Relaxed structures: MgI2 on antimonene

In the stack, the two sheets are strained by up to about 3% to share a cell.

The stack (I14Mg7Sb14), relaxed in r2SCAN+rVV10:
35
Lattice="10.8847 0 0 5.4423 9.4264 0 0 0 23.063" pbc="T T F"
Sb 3.892 1.348 7.005
Sb 7.777 2.695 7.007
Sb 11.665 4.033 7.005
Sb 4.666 5.383 7.005
Sb 8.549 6.733 7.002
Sb 12.446 8.079 7.003
Sb 5.443 9.425 7.009
Sb 6.226 0.896 8.623
Sb 10.106 2.244 8.63
Sb 3.112 3.589 8.629
Sb 6.996 4.939 8.628
Sb 10.884 6.281 8.612
Sb 14.775 7.624 8.627
Sb 7.78 8.981 8.624
I 4.967 1.069 12.694
I 11.975 2.414 12.688
I 8.088 3.757 12.69
I 4.2 5.11 12.686
I 11.198 6.456 12.709
I 7.305 7.794 12.695
I 14.302 9.153 12.69
Mg 0.305 0.173 14.395
Mg 7.302 1.52 14.395
Mg 3.414 2.867 14.394
Mg 10.412 4.212 14.396
Mg 6.524 5.56 14.394
Mg 13.523 6.907 14.396
Mg 9.634 8.253 14.396
I 2.643 0.618 16.078
I 9.642 1.965 16.079
I 5.754 3.312 16.077
I 12.752 4.657 16.078
I 8.863 6.004 16.078
I 4.975 7.352 16.078
I 11.974 8.7 16.079
